Relaxed crystal structures

C5H6O2N2 (Ibam), relaxed in r2SCAN+rVV10:
{"group": "Ibam", "cell": {"a": 13.096, "b": 13.076, "c": 6}, "sites": [["C", "8j", 0.0378, 0.2319, 0], ["C", "8j", 0.1212, 0.397, 0], ["C", "8j", 0.1384, 0.0729, 0], ["C", "8j", 0.2201, 0.2378, 0], ["C", "8j", 0.2286, 0.1345, 0], ["H", "8j", 0.0202, 0.9129, 0], ["H", "8j", 0.1985, 0.4276, 0], ["H", "8j", 0.1967, 0.5998, 0], ["H", "8j", 0.2133, 0.7869, 0], ["H", "16k", 0.0798, 0.4219, 0.1481], ["O", "8j", 0.0455, 0.7253, 0], ["O", "8j", 0.1359, 0.978, 0], ["N", "8j", 0.048, 0.1277, 0], ["N", "8j", 0.1283, 0.2861, 0]]}

KCN (Pmmn), relaxed in r2SCAN+rVV10:
{"group": "Pmmn", "origin": 2, "cell": {"a": 4.138, "b": 6.007, "c": 5.288}, "sites": [["K", "2b", 0.25, 0.75, 0.2233], ["C", "2a", 0.25, 0.25, 0.362], ["N", "2a", 0.25, 0.25, 0.1408]]}

K16ZnO2(CN2)7 (C2/m), relaxed in r2SCAN+rVV10:
{"group": "C2/m", "cell": {"a": 11.429, "b": 11.217, "c": 11.702, "beta": 108.42}, "sites": [["Zn", "2a", 0, 0, 0], ["O", "4i", 0.0991, 0, 0.1462], ["C", "2b", 0, 0.5, 0], ["C", "4e", 0.25, 0.25, 0], ["C", "2c", 0, 0, 0.5], ["C", "2d", 0, 0.5, 0.5], ["C", "4f", 0.25, 0.25, 0.5], ["N", "4i", 0.5772, 0, 0.1016], ["N", "8j", 0.3319, 0.2574, 0.0985], ["N", "4i", 0.0847, 0, 0.5966], ["N", "4i", 0.5759, 0, 0.6023], ["N", "8j", 0.3301, 0.2455, 0.5997], ["K", "4i", 0.3333, 0, 0.1425], ["K", "4i", 0.8351, 0, 0.1618], ["K", "8j", 0.5917, 0.2512, 0.1508], ["K", "4i", 0.3444, 0, 0.6484], ["K", "4i", 0.8294, 0, 0.6272], ["K", "8j", 0.5879, 0.249, 0.6441]]}

K15BaO(CN2)7(OH) (Cm), relaxed in r2SCAN+rVV10:
{"group": "Cm", "cell": {"a": 11.471, "b": 11.247, "c": 11.387, "beta": 107.64}, "sites": [["Ba", "2a", 0.1686, 0, 0.3555], ["O", "2a", 0.1001, 0, 0.1435], ["O", "2a", 0.9089, 0, 0.8855], ["H", "2a", 0.97, 0, 0.9671], ["C", "2a", 0.5041, 0, 0.0028], ["C", "4b", 0.25, 0.2501, -0.0026], ["C", "2a", 0.0007, 0, 0.505], ["C", "2a", 0.5006, 0, 0.5009], ["C", "4b", 0.2499, 0.2502, 0.4991], ["N", "2a", 0.5887, 0, 0.1005], ["N", "2a", 0.419, 0, 0.9051], ["N", "4b", 0.332, 0.25, 0.0969], ["N", "4b", 0.1677, 0.25, 0.8978], ["N", "2a", 0.0785, 0, 0.6074], ["N", "2a", 0.9256, 0, 0.4006], ["N", "2a", 0.5782, 0, 0.603], ["N", "2a", 0.4227, 0, 0.398], ["N", "4b", 0.3299, 0.2487, 0.5998], ["N", "4b", 0.1694, 0.2504, 0.3978], ["K", "2a", 0.3379, 0, 0.1373], ["K", "2a", 0.6652, 0, 0.86], ["K", "2a", 0.8563, 0, 0.1296], ["K", "2a", 0.1465, 0, 0.8726], ["K", "4b", 0.0872, 0.2433, 0.1351], ["K", "4b", 0.9111, 0.2454, 0.8571], ["K", "2a", 0.341, 0, 0.6604], ["K", "2a", 0.6655, 0, 0.3502], ["K", "2a", 0.8348, 0, 0.6475], ["K", "4b", 0.0866, 0.2497, 0.6449], ["K", "4b", 0.9118, 0.2488, 0.3499]]}

Na15SrO(CN2)7(OH) (Cm), relaxed in r2SCAN+rVV10:
{"group": "Cm", "cell": {"a": 10.051, "b": 9.881, "c": 10.73, "beta": 107.81}, "sites": [["Sr", "2a", 0.1678, 0, 0.3502], ["O", "2a", 0.0974, 0, 0.1318], ["O", "2a", 0.9022, 0, 0.8759], ["H", "2a", 0.9703, 0, 0.9651], ["C", "2a", 0.5007, 0, -0.002], ["C", "4b", 0.2496, 0.2498, -0.0028], ["C", "2a", 0.9948, 0, 0.503], ["C", "2a", 0.5046, 0, 0.5005], ["C", "4b", 0.2505, 0.2552, 0.5], ["N", "2a", 0.5951, 0, 0.1031], ["N", "2a", 0.4057, 0, 0.8929], ["N", "4b", 0.3387, 0.2486, 0.1056], ["N", "4b", 0.16, 0.2512, 0.8889], ["N", "2a", 0.0781, 0, 0.6146], ["N", "2a", 0.9175, 0, 0.3884], ["N", "2a", 0.5781, 0, 0.6155], ["N", "2a", 0.4302, 0, 0.3847], ["N", "4b", 0.3295, 0.2494, 0.613], ["N", "4b", 0.1708, 0.2584, 0.3863], ["Na", "2a", 0.3343, 0, 0.137], ["Na", "2a", 0.6623, 0, 0.8522], ["Na", "2a", 0.8569, 0, 0.1268], ["Na", "2a", 0.1412, 0, 0.8634], ["Na", "4b", 0.089, 0.2413, 0.136], ["Na", "4b", 0.9068, 0.2417, 0.8515], ["Na", "2a", 0.3392, 0, 0.6689], ["Na", "2a", 0.6628, 0, 0.3317], ["Na", "2a", 0.8336, 0, 0.657], ["Na", "4b", 0.0863, 0.2495, 0.6569], ["Na", "4b", 0.912, 0.2494, 0.3374]]}

Li31ZnO(CN2)15(OH) (Cm), relaxed in r2SCAN+rVV10:
{"group": "Cm", "cell": {"a": 14.556, "b": 14.553, "c": 11.352, "beta": 130.05}, "sites": [["Zn", "2a", 0.5015, 0, 0.2522], ["O", "2a", 0.0776, 0, 0.1555], ["O", "2a", 0.9252, 0, 0.849], ["H", "2a", 0.984, 0, 0.9668], ["C", "2a", 0.2534, 0, -0.0019], ["C", "2a", 0.4976, 0, -0.0005], ["C", "2a", 0.7482, 0, 0.0002], ["C", "4b", 0, 0.252, 0], ["C", "4b", 0.2499, 0.2497, -0.0008], ["C", "4b", 0.1237, 0.1262, 0.4985], ["C", "4b", 0.3754, 0.1255, 0.4988], ["C", "4b", 0.6274, 0.1222, 0.5038], ["C", "4b", 0.876, 0.1246, 0.5027], ["N", "2a", 0.326, 0, 0.1409], ["N", "2a", 0.5677, 0, 0.1425], ["N", "2a", 0.817, 0, 0.1412], ["N", "2a", 0.1807, 0, 0.8585], ["N", "2a", 0.4308, 0, 0.86], ["N", "2a", 0.6792, 0, 0.8587], ["N", "4b", 0.0702, 0.2528, 0.1412], ["N", "4b", 0.3201, 0.2494, 0.1406], ["N", "4b", 0.9298, 0.251, 0.8587], ["N", "4b", 0.1797, 0.2498, 0.858], ["N", "4b", 0.1957, 0.1248, 0.6405], ["N", "4b", 0.4454, 0.1247, 0.6406], ["N", "4b", 0.6969, 0.125, 0.6431], ["N", "4b", 0.9465, 0.1246, 0.6437], ["N", "4b", 0.0522, 0.1278, 0.3579], ["N", "4b", 0.306, 0.1264, 0.3581], ["N", "4b", 0.5558, 0.121, 0.3605], ["N", "4b", 0.8051, 0.1247, 0.3611], ["Li", "2a", 0.234, 0, 0.239], ["Li", "2a", 0.7534, 0, 0.2549], ["Li", "2a", 0.0009, 0, 0.2348], ["Li", "4b", 0.2495, 0.2495, 0.251], ["Li", "4b", 0.4999, 0.2513, 0.2483], ["Li", "4b", 0.1166, 0.1165, 0.2342], ["Li", "4b", 0.3708, 0.1275, 0.2497], ["Li", "4b", 0.63, 0.1283, 0.2529], ["Li", "4b", 0.8756, 0.1242, 0.2507], ["Li", "2a", 0.9994, 0, 0.76], ["Li", "2a", 0.2464, 0, 0.7416], ["Li", "2a", 0.499, 0, 0.7454], ["Li", "2a", 0.7651, 0, 0.7697], ["Li", "4b", -0.0009, 0.25, 0.749], ["Li", "4b", 0.2517, 0.2489, 0.7512], ["Li", "4b", 0.8849, 0.1204, 0.7661], ["Li", "4b", 0.1232, 0.1255, 0.746], ["Li", "4b", 0.3731, 0.1261, 0.7448], ["Li", "4b", 0.6251, 0.1246, 0.7517]]}

Na21Sr2O(CN2)11(NH2) (Cm), relaxed in r2SCAN+rVV10:
{"group": "Cm", "cell": {"a": 10.01, "b": 9.94, "c": 16.556, "beta": 109.36}, "sites": [["Sr", "2a", 0.1664, 0, 0.244], ["Sr", "2a", 0.8273, 0, 0.0563], ["O", "2a", 0.0793, 0, 0.1018], ["N", "2a", 0.9196, 0, 0.9071], ["H", "2a", 0.9801, 0, 0.9708], ["H", "2a", 0.8146, 0, 0.9008], ["C", "2a", 0.493, 0, 0.9978], ["C", "4b", 0.2507, 0.2375, 1.0005], ["N", "2a", 0.5761, 0, 0.0729], ["N", "2a", 0.4096, 0, 0.9245], ["N", "4b", 0.3265, 0.2396, 0.0773], ["N", "4b", 0.176, 0.2431, 0.9254], ["Na", "2a", 0.3202, 0, 0.0966], ["Na", "2a", 0.1504, 0, 0.8894], ["Na", "4b", 0.0838, 0.2441, 0.098], ["Na", "4b", 0.9169, 0.2512, 0.8916], ["C", "2a", 0.9857, 0, 0.3321], ["C", "2a", 0.5047, 0, 0.3364], ["C", "4b", 0.249, 0.2563, 0.3356], ["N", "2a", 0.0736, 0, 0.405], ["N", "2a", 0.58, 0, 0.4121], ["N", "4b", 0.3294, 0.2495, 0.41], ["N", "2a", 0.907, 0, 0.2565], ["N", "2a", 0.4279, 0, 0.2603], ["N", "4b", 0.1678, 0.2593, 0.2605], ["Na", "2a", 0.3435, 0, 0.4435], ["Na", "2a", 0.8361, 0, 0.4397], ["Na", "4b", 0.0883, 0.25, 0.4394], ["Na", "2a", 0.652, 0, 0.2228], ["Na", "4b", 0.9077, 0.2511, 0.2282], ["C", "2a", 0.005, 0, 0.6643], ["C", "2a", 0.5009, 0, 0.66], ["C", "4b", 0.2528, 0.2473, 0.664], ["N", "2a", 0.091, 0, 0.7373], ["N", "2a", 0.5908, 0, 0.7315], ["N", "4b", 0.3386, 0.2454, 0.7372], ["N", "2a", 0.9187, 0, 0.5905], ["N", "2a", 0.4118, 0, 0.5873], ["N", "4b", 0.1682, 0.25, 0.59], ["Na", "2a", 0.3566, 0, 0.7718], ["Na", "2a", 0.8434, 0, 0.7599], ["Na", "4b", 0.1008, 0.2614, 0.772], ["Na", "2a", 0.1621, 0, 0.5678], ["Na", "2a", 0.6639, 0, 0.5682], ["Na", "4b", 0.9144, 0.2494, 0.5691]]}

Na21Sr2O(CN2)11(NH2) (P1), relaxed in r2SCAN+rVV10:
{"group": "P1", "cell": {"a": 7.043, "b": 7.064, "c": 16.519, "alpha": 103.56, "beta": 103.1, "gamma": 89.88}, "sites": [["Sr", "1a", 0.1694, 0.1665, 0.2438], ["Sr", "1a", 0.8387, 0.825, 0.0504], ["O", "1a", 0.0851, 0.0843, 0.102], ["N", "1a", 0.9096, 0.8986, 0.9085], ["H", "1a", 0.9377, 1.0166, 0.96], ["H", "1a", 0.7625, 0.8642, 0.893], ["C", "1a", 0.493, 0.4968, 0.9975], ["C", "1a", 0.0161, 0.4796, 0.0016], ["C", "1a", 0.4907, 0.0125, -0.0013], ["N", "1a", 0.5829, 0.5771, 0.0716], ["N", "1a", 0.4022, 0.4155, 0.9251], ["N", "1a", 0.0962, 0.5672, 0.0762], ["N", "1a", 0.5736, 0.085, 0.0747], ["N", "1a", 0.9287, 0.4003, 0.9287], ["N", "1a", 0.4152, 0.9348, 0.9238], ["Na", "1a", 0.3265, 0.3197, 0.0961], ["Na", "1a", 0.1488, 0.147, 0.8895], ["Na", "1a", 0.8448, 0.3295, 0.0987], ["Na", "1a", 0.3345, 0.8415, 0.0976], ["Na", "1a", 0.6464, 0.1815, 0.8907], ["Na", "1a", 0.1588, 0.6663, 0.8938], ["C", "1a", 0.9916, 0.9883, 0.3355], ["C", "1a", 0.5075, 0.5044, 0.3361], ["C", "1a", 0.995, 0.5056, 0.3354], ["C", "1a", 0.508, 0.993, 0.3353], ["N", "1a", 0.0783, 0.0765, 0.4083], ["N", "1a", 0.5807, 0.5791, 0.4119], ["N", "1a", 0.0808, 0.5791, 0.41], ["N", "1a", 0.5803, 0.0787, 0.41], ["N", "1a", 0.9131, 0.9083, 0.2603], ["N", "1a", 0.4326, 0.4281, 0.2599], ["N", "1a", 0.9122, 0.4276, 0.2603], ["N", "1a", 0.4313, 0.9102, 0.26], ["Na", "1a", 0.3444, 0.3429, 0.4433], ["Na", "1a", 0.8366, 0.8357, 0.4394], ["Na", "1a", 0.8391, 0.3379, 0.4394], ["Na", "1a", 0.3398, 0.8386, 0.4399], ["Na", "1a", 0.6574, 0.6542, 0.2222], ["Na", "1a", 0.6621, 0.1561, 0.2269], ["Na", "1a", 0.1629, 0.6576, 0.2279], ["C", "1a", 0.0024, 0.0046, 0.6646], ["C", "1a", 0.4979, 0.5004, 0.6602], ["C", "1a", 0.0017, 0.5001, 0.6646], ["C", "1a", 0.498, 0.006, 0.6652], ["N", "1a", 0.0875, 0.0902, 0.7376], ["N", "1a", 0.5859, 0.5895, 0.7321], ["N", "1a", 0.0871, 0.5833, 0.7382], ["N", "1a", 0.5801, 0.0939, 0.7385], ["N", "1a", 0.917, 0.9183, 0.5909], ["N", "1a", 0.4106, 0.4121, 0.5873], ["N", "1a", 0.9167, 0.4189, 0.5905], ["N", "1a", 0.4177, 0.9182, 0.5913], ["Na", "1a", 0.3486, 0.359, 0.7714], ["Na", "1a", 0.8399, 0.84, 0.7591], ["Na", "1a", 0.8357, 0.3635, 0.7743], ["Na", "1a", 0.3551, 0.8367, 0.7706], ["Na", "1a", 0.1611, 0.1621, 0.568], ["Na", "1a", 0.6619, 0.663, 0.5677], ["Na", "1a", 0.6638, 0.1637, 0.5693], ["Na", "1a", 0.1618, 0.664, 0.5684]]}

Li29Zn2O(CN2)15(NH2) (Cm), relaxed in r2SCAN:
{"group": "Cm", "cell": {"a": 14.612, "b": 14.706, "c": 11.434, "beta": 130.02}, "sites": [["Zn", "4b", 0.1179, 0.1191, 0.748], ["O", "2a", 0.0962, 0, 0.1965], ["N", "2a", 0.9308, 0, 0.8513], ["H", "2a", 0.9826, 0, 0.9686], ["H", "2a", 0.9937, 0, 0.8384], ["C", "2a", 0.2556, 0, 0.0048], ["C", "2a", 0.4992, 0, -0.0011], ["C", "2a", 0.7517, 0, 0.0001], ["C", "4b", -0.001, 0.2515, -0.0016], ["C", "4b", 0.2497, 0.2448, -0.0006], ["C", "4b", 0.1188, 0.1274, 0.5025], ["C", "4b", 0.3801, 0.1272, 0.5035], ["C", "4b", 0.6247, 0.1267, 0.4985], ["C", "4b", 0.8735, 0.1309, 0.4901], ["N", "2a", 0.3216, 0, 0.1424], ["N", "2a", 0.5674, 0, 0.1389], ["N", "2a", 0.8191, 0, 0.1403], ["N", "2a", 0.1885, 0, 0.8623], ["N", "2a", 0.4311, 0, 0.8587], ["N", "2a", 0.6838, 0, 0.8598], ["N", "4b", 0.0678, 0.2504, 0.1385], ["N", "4b", 0.3187, 0.2491, 0.1381], ["N", "4b", 0.9302, 0.2531, 0.8581], ["N", "4b", 0.1793, 0.2418, 0.858], ["N", "4b", 0.1913, 0.1222, 0.6447], ["N", "4b", 0.4477, 0.1227, 0.6441], ["N", "4b", 0.694, 0.1287, 0.6384], ["N", "4b", 0.9461, 0.1386, 0.63], ["N", "4b", 0.0498, 0.1323, 0.3648], ["N", "4b", 0.3128, 0.1315, 0.3643], ["N", "4b", 0.5551, 0.1246, 0.3579], ["N", "4b", 0.7994, 0.1242, 0.3513], ["Li", "2a", 0.2431, 0, 0.2581], ["Li", "2a", 0.5054, 0, 0.2568], ["Li", "2a", 0.7468, 0, 0.2459], ["Li", "2a", 0.0054, 0, 0.2482], ["Li", "4b", 0.2464, 0.2486, 0.2477], ["Li", "4b", 0.5012, 0.2491, 0.2498], ["Li", "4b", 0.1218, 0.1175, 0.2436], ["Li", "4b", 0.3781, 0.1252, 0.2564], ["Li", "4b", 0.6213, 0.1251, 0.2452], ["Li", "4b", 0.871, 0.1244, 0.2438], ["Li", "2a", 0.2571, 0, 0.7494], ["Li", "2a", 0.5026, 0, 0.7505], ["Li", "2a", 0.763, 0, 0.7559], ["Li", "4b", 0.9966, 0.2558, 0.7484], ["Li", "4b", 0.2535, 0.2514, 0.7498], ["Li", "4b", 0.8825, 0.1205, 0.7527], ["Li", "4b", 0.3759, 0.1237, 0.7493], ["Li", "4b", 0.6267, 0.1231, 0.7479]]}

Li29Mg2O(CN2)15(NH2) (Cm), relaxed in r2SCAN:
{"group": "Cm", "cell": {"a": 14.679, "b": 14.763, "c": 11.504, "beta": 130.57}, "sites": [["Mg", "2a", 0.242, 0, 0.2493], ["Mg", "2a", 0.7637, 0, 0.7549], ["O", "2a", 0.0895, 0, 0.1894], ["N", "2a", 0.9342, 0, 0.8505], ["H", "2a", 0.9923, 0, 0.9685], ["H", "2a", 0.9857, 0, 0.8203], ["C", "2a", 0.2558, 0, 0.005], ["C", "2a", 0.4999, 0, -0.0007], ["C", "2a", 0.7548, 0, 0.0014], ["C", "4b", -0.0003, 0.2502, -0.0002], ["C", "4b", 0.2504, 0.2497, -0.0009], ["C", "4b", 0.1231, 0.1273, 0.5025], ["C", "4b", 0.3811, 0.1233, 0.5036], ["C", "4b", 0.625, 0.1239, 0.4984], ["C", "4b", 0.8708, 0.134, 0.4909], ["N", "2a", 0.317, 0, 0.1467], ["N", "2a", 0.5646, 0, 0.1393], ["N", "2a", 0.8163, 0, 0.1395], ["N", "2a", 0.1976, 0, 0.8682], ["N", "2a", 0.4354, 0, 0.8592], ["N", "2a", 0.6909, 0, 0.8598], ["N", "4b", 0.0658, 0.2479, 0.14], ["N", "4b", 0.3174, 0.248, 0.1394], ["N", "4b", 0.9338, 0.2526, 0.8595], ["N", "4b", 0.1832, 0.2515, 0.8588], ["N", "4b", 0.1976, 0.1245, 0.6431], ["N", "4b", 0.4493, 0.1216, 0.6434], ["N", "4b", 0.6952, 0.1224, 0.6397], ["N", "4b", 0.9425, 0.1427, 0.6294], ["N", "4b", 0.0489, 0.13, 0.3623], ["N", "4b", 0.3125, 0.1246, 0.3628], ["N", "4b", 0.5555, 0.1253, 0.3588], ["N", "4b", 0.798, 0.1258, 0.35], ["Li", "2a", 0.4988, 0, 0.2488], ["Li", "2a", 0.7497, 0, 0.2551], ["Li", "2a", 0.0083, 0, 0.2605], ["Li", "4b", 0.2465, 0.2486, 0.248], ["Li", "4b", 0.4983, 0.2508, 0.2497], ["Li", "4b", 0.1093, 0.1207, 0.2429], ["Li", "4b", 0.3766, 0.1282, 0.2485], ["Li", "4b", 0.6218, 0.1259, 0.2446], ["Li", "4b", 0.8711, 0.1263, 0.2493], ["Li", "2a", 0.2529, 0, 0.7486], ["Li", "2a", 0.5055, 0, 0.7549], ["Li", "4b", 0.0035, 0.2544, 0.751], ["Li", "4b", 0.2529, 0.2479, 0.7512], ["Li", "4b", 0.119, 0.1197, 0.7464], ["Li", "4b", 0.8931, 0.1276, 0.7542], ["Li", "4b", 0.3764, 0.1239, 0.75], ["Li", "4b", 0.6269, 0.1281, 0.7513]]}

Li29Zn2O(CN2)15(NH2) (P1), relaxed in r2SCAN:
{"group": "P1", "cell": {"a": 10.391, "b": 10.376, "c": 11.454, "alpha": 117.03, "beta": 117, "gamma": 90.4}, "sites": [["Zn", "1a", 0.9996, 0.2347, 0.7481], ["Zn", "1a", 0.9968, 0.7492, 0.2502], ["O", "1a", 0.0979, 0.098, 0.1978], ["N", "1a", 0.93, 0.931, 0.8505], ["H", "1a", 0.9819, 0.9833, 0.9677], ["H", "1a", 0.994, 0.9924, 0.8375], ["C", "1a", 0.2535, 0.2615, 0.0076], ["C", "1a", 0.499, 0.4992, 0.9988], ["C", "1a", 0.7542, 0.7476, -0.0012], ["C", "1a", 0.7476, 0.2502, 0.9981], ["C", "1a", 0.2503, 0.7469, 0.9987], ["C", "1a", -0.0006, 0.4985, -0.0022], ["C", "1a", 0.499, -0.0007, -0.002], ["C", "1a", 0.9913, 0.245, 0.5023], ["C", "1a", 0.2479, 0.9936, 0.5061], ["C", "1a", 0.2523, 0.5076, 0.5034], ["C", "1a", 0.5075, 0.2527, 0.5032], ["C", "1a", 0.4981, 0.7519, 0.4985], ["C", "1a", 0.7515, 0.4979, 0.4984], ["C", "1a", 0.7417, 0.0052, 0.4897], ["C", "1a", 0.0055, 0.7399, 0.4923], ["N", "1a", 0.3219, 0.3236, 0.1463], ["N", "1a", 0.5667, 0.567, 0.1389], ["N", "1a", 0.823, 0.8139, 0.1405], ["N", "1a", 0.1872, 0.1977, 0.8668], ["N", "1a", 0.4316, 0.4316, 0.8588], ["N", "1a", 0.6847, 0.6836, 0.8603], ["N", "1a", 0.8172, 0.3172, 0.1383], ["N", "1a", 0.3178, 0.8178, 0.139], ["N", "1a", 0.0636, 0.5738, 0.1378], ["N", "1a", 0.569, 0.0684, 0.1383], ["N", "1a", 0.6775, 0.1839, 0.858], ["N", "1a", 0.1835, 0.6758, 0.8586], ["N", "1a", 0.9357, 0.423, 0.8582], ["N", "1a", 0.4289, 0.9301, 0.8578], ["N", "1a", 0.0677, 0.313, 0.6444], ["N", "1a", 0.319, 0.073, 0.6447], ["N", "1a", 0.3252, 0.5688, 0.6435], ["N", "1a", 0.5705, 0.3259, 0.6439], ["N", "1a", 0.5664, 0.822, 0.6382], ["N", "1a", 0.8218, 0.565, 0.6384], ["N", "1a", 0.8055, 0.0867, 0.6292], ["N", "1a", 0.0816, 0.7983, 0.6287], ["N", "1a", 0.9186, 0.1799, 0.3642], ["N", "1a", 0.178, 0.9151, 0.3653], ["N", "1a", 0.1801, 0.4465, 0.3642], ["N", "1a", 0.445, 0.1805, 0.3642], ["N", "1a", 0.4295, 0.6812, 0.3577], ["N", "1a", 0.6809, 0.4309, 0.358], ["N", "1a", 0.6753, 0.9232, 0.3509], ["N", "1a", 0.925, 0.6771, 0.3499], ["Li", "1a", 0.244, 0.2441, 0.2555], ["Li", "1a", 0.5034, 0.5034, 0.2559], ["Li", "1a", 0.7417, 0.7458, 0.2489], ["Li", "1a", 0.0101, 0.0151, 0.2554], ["Li", "1a", 0.2584, 0.2538, 0.7542], ["Li", "1a", 0.4995, 0.5, 0.7478], ["Li", "1a", 0.7624, 0.7627, 0.7518], ["Li", "1a", 0.2391, 0.9991, 0.7557], ["Li", "1a", 0.7448, 0.9959, 0.243], ["Li", "1a", 0.996, 0.4905, 0.2488], ["Li", "1a", 0.4953, 0.998, 0.245], ["Li", "1a", 0.2583, 0.7548, 0.2533], ["Li", "1a", 0.7485, 0.2492, 0.2479], ["Li", "1a", 0.0053, 0.2405, 0.2436], ["Li", "1a", 0.2408, 0.0061, 0.2426], ["Li", "1a", 0.254, 0.5028, 0.2566], ["Li", "1a", 0.501, 0.2498, 0.2514], ["Li", "1a", 0.495, 0.746, 0.2445], ["Li", "1a", 0.7454, 0.4947, 0.2444], ["Li", "1a", 0.7383, 0.2512, 0.7465], ["Li", "1a", 0.2562, 0.7454, 0.7518], ["Li", "1a", 0.0017, 0.504, 0.7469], ["Li", "1a", 0.5014, 0.0017, 0.7521], ["Li", "1a", 0.7611, 0.0038, 0.7532], ["Li", "1a", 0.005, 0.7626, 0.7547], ["Li", "1a", 0.2516, 0.4983, 0.7485], ["Li", "1a", 0.4998, 0.2525, 0.7493], ["Li", "1a", 0.5016, 0.7513, 0.7473], ["Li", "1a", 0.7468, 0.5011, 0.7425]]}

Li29MgZnO(CN2)15(NH2) (Cm), relaxed in r2SCAN:
{"group": "Cm", "cell": {"a": 14.637, "b": 14.737, "c": 11.439, "beta": 130.14}, "sites": [["Mg", "2a", 0.2441, 0, 0.2513], ["Zn", "2a", 0.7627, 0, 0.7559], ["O", "2a", 0.0907, 0, 0.1882], ["N", "2a", 0.9289, 0, 0.8546], ["H", "2a", 0.9902, 0, 0.9722], ["H", "2a", 0.9712, 0, 0.8109], ["C", "2a", 0.2558, 0, 0.0055], ["C", "2a", 0.4999, 0, -0.0007], ["C", "2a", 0.7558, 0, 0.0004], ["C", "4b", -0.0009, 0.2506, 0.0001], ["C", "4b", 0.2497, 0.2497, -0.0011], ["C", "4b", 0.1225, 0.1271, 0.502], ["C", "4b", 0.3813, 0.1236, 0.5044], ["C", "4b", 0.6246, 0.1228, 0.4983], ["C", "4b", 0.8703, 0.1329, 0.4928], ["N", "2a", 0.3188, 0, 0.1476], ["N", "2a", 0.5664, 0, 0.1395], ["N", "2a", 0.8177, 0, 0.1384], ["N", "2a", 0.1957, 0, 0.8683], ["N", "2a", 0.4337, 0, 0.8591], ["N", "2a", 0.6898, 0, 0.8583], ["N", "4b", 0.0675, 0.2484, 0.1405], ["N", "4b", 0.3186, 0.2482, 0.1394], ["N", "4b", 0.9309, 0.253, 0.8598], ["N", "4b", 0.1808, 0.2513, 0.8586], ["N", "4b", 0.1961, 0.1243, 0.6425], ["N", "4b", 0.4492, 0.1219, 0.644], ["N", "4b", 0.6946, 0.1217, 0.6396], ["N", "4b", 0.9402, 0.1408, 0.6314], ["N", "4b", 0.0491, 0.1298, 0.362], ["N", "4b", 0.3128, 0.1249, 0.3636], ["N", "4b", 0.5555, 0.1248, 0.3589], ["N", "4b", 0.7992, 0.1255, 0.3518], ["Li", "2a", 0.4995, 0, 0.2491], ["Li", "2a", 0.7507, 0, 0.2558], ["Li", "2a", 0.0086, 0, 0.2592], ["Li", "4b", 0.2476, 0.2489, 0.2491], ["Li", "4b", 0.4988, 0.2507, 0.2497], ["Li", "4b", 0.1101, 0.1209, 0.2423], ["Li", "4b", 0.3772, 0.1283, 0.2484], ["Li", "4b", 0.6231, 0.1257, 0.2452], ["Li", "4b", 0.872, 0.1263, 0.2496], ["Li", "2a", 0.2517, 0, 0.7485], ["Li", "2a", 0.5049, 0, 0.7547], ["Li", "4b", 0.0019, 0.2537, 0.7515], ["Li", "4b", 0.2508, 0.2474, 0.7508], ["Li", "4b", 0.1167, 0.119, 0.7466], ["Li", "4b", 0.8871, 0.1278, 0.7547], ["Li", "4b", 0.3749, 0.1238, 0.7499], ["Li", "4b", 0.6273, 0.1271, 0.7517]]}

Li29MgZnO(CN2)15(NH2) (Cm), relaxed in r2SCAN+rVV10:
{"group": "Cm", "cell": {"a": 14.535, "b": 14.647, "c": 11.437, "beta": 130.1}, "sites": [["Mg", "2a", 0.2432, 0, 0.2508], ["Zn", "2a", 0.7642, 0, 0.7571], ["O", "2a", 0.0888, 0, 0.1871], ["N", "2a", 0.9317, 0, 0.8567], ["H", "2a", 0.9923, 0, 0.9745], ["H", "2a", 0.9754, 0, 0.8144], ["C", "2a", 0.2558, 0, 0.0056], ["C", "2a", 0.4999, 0, -0.0006], ["C", "2a", 0.7557, 0, 0.0004], ["C", "4b", -0.0009, 0.2508, 0.0001], ["C", "4b", 0.2497, 0.2496, -0.0012], ["C", "4b", 0.1225, 0.1271, 0.5022], ["C", "4b", 0.381, 0.1237, 0.504], ["C", "4b", 0.6253, 0.1229, 0.4991], ["C", "4b", 0.8703, 0.1327, 0.4928], ["N", "2a", 0.3185, 0, 0.1475], ["N", "2a", 0.5654, 0, 0.1395], ["N", "2a", 0.8167, 0, 0.1382], ["N", "2a", 0.1962, 0, 0.8686], ["N", "2a", 0.4348, 0, 0.8594], ["N", "2a", 0.6905, 0, 0.8585], ["N", "4b", 0.0665, 0.2486, 0.1404], ["N", "4b", 0.3176, 0.2482, 0.1392], ["N", "4b", 0.932, 0.2532, 0.86], ["N", "4b", 0.1817, 0.2511, 0.8587], ["N", "4b", 0.1963, 0.1242, 0.6426], ["N", "4b", 0.4492, 0.1219, 0.6436], ["N", "4b", 0.6956, 0.1219, 0.6403], ["N", "4b", 0.9404, 0.1405, 0.6314], ["N", "4b", 0.0489, 0.1299, 0.3623], ["N", "4b", 0.3122, 0.1252, 0.3633], ["N", "4b", 0.5559, 0.1248, 0.3597], ["N", "4b", 0.7991, 0.1254, 0.3519], ["Li", "2a", 0.4996, 0, 0.25], ["Li", "2a", 0.7502, 0, 0.2555], ["Li", "2a", 0.0078, 0, 0.2597], ["Li", "4b", 0.247, 0.249, 0.249], ["Li", "4b", 0.4985, 0.2506, 0.25], ["Li", "4b", 0.1096, 0.1213, 0.2424], ["Li", "4b", 0.3769, 0.1283, 0.2486], ["Li", "4b", 0.6224, 0.1257, 0.2452], ["Li", "4b", 0.8712, 0.1263, 0.2491], ["Li", "2a", 0.2522, 0, 0.7488], ["Li", "2a", 0.5055, 0, 0.7547], ["Li", "4b", 0.0022, 0.2537, 0.7512], ["Li", "4b", 0.2514, 0.2475, 0.7508], ["Li", "4b", 0.1173, 0.119, 0.7468], ["Li", "4b", 0.8884, 0.1276, 0.7555], ["Li", "4b", 0.3755, 0.1237, 0.7499], ["Li", "4b", 0.6279, 0.1271, 0.7518]]}
